Computed properties of Co3GaVSe8 (R3m)

Co3GaVSe8 was derived from Mn3GaVSe8 (R3m; itself a constructed crystal) by replacing Mn by Co.

PBEsol: plane-wave DFT (VASP), gave the structure
PET-OMat-S: machine-learned potential, relaxed for itself

Computing times, on virtual CPUs of a shared Intel Xeon server
Method | k-points | One run
PBEsol (VASP) | 5×5×5 | not given
r2SCAN (GPAW) | 5×5×5 | 4.5 min on 4 CPUs
PET-OMat-S | n/a | under 1 s on 1 CPU
PBEsol+DMFT (w2dynamics) | 6×6×6 | not given
One run is the wall time to compute the 13-atom cell from scratch, at fixed geometry with those k-points, plus any analysis of its bands, orbitals and charges, which differs between methods. DMFT's k-points and times are for primitive cells, which can have fewer atoms, and one run covers its bands and all the iterations of its loop.

The properties listed below are for a state with no moment on Co. The density of states is a broadened average over interpolated bands, and can be 20% or more from the value at the Fermi level itself.

Formation energy (eV/atom): PBEsol gives −0.483, PET-OMat-S gives −0.451
Volume per atom (Å³): PBEsol gives 18.45, PET-OMat-S gives 19.57
Bulk modulus (GPa): PET-OMat-S gives 61
Density of states within 0.4 eV of E_F (states/eV per atom): PBEsol gives 0.42

It has no band gap in PBEsol. Dynamical mean-field theory (PBEsol+DMFT in w2dynamics; U = 7.3 eV and J = 0.88 eV on Co d; U = 4.9 eV and J = 0.64 eV on V d; a static U of 3 eV on Se p) describes the paramagnet at 600 K. Such results depend on U and J, and some true Mott insulators stay metals. The paramagnet is a Fermi liquid. It has a mass enhancement of 1.3 and no large unscreened d moment.

At 0 K, PET-OMat-S finds no imaginary vibration at the zone centre.

The crystal is trigonal (R3m). Its primitive cell in fractional coordinates:
a, b, c = 6.853, 6.853, 6.853 Å; α, β, γ = 62.42°, 62.42°, 62.42°
V 0.1256 0.1256 0.1256
Co 0.1584 0.6806 0.1584
Co 0.1584 0.1584 0.6806
Co 0.6806 0.1584 0.1584
Ga 0.545 0.545 0.545
Se 0.4006 0.4006 0.4006
Se 0.9216 0.9216 0.9216
Se 0.3912 0.9611 0.3912
Se 0.3912 0.3912 0.9611
Se 0.9611 0.3912 0.3912
Se 0.8967 0.4147 0.8967
Se 0.8967 0.8967 0.4147
Se 0.4147 0.8967 0.8967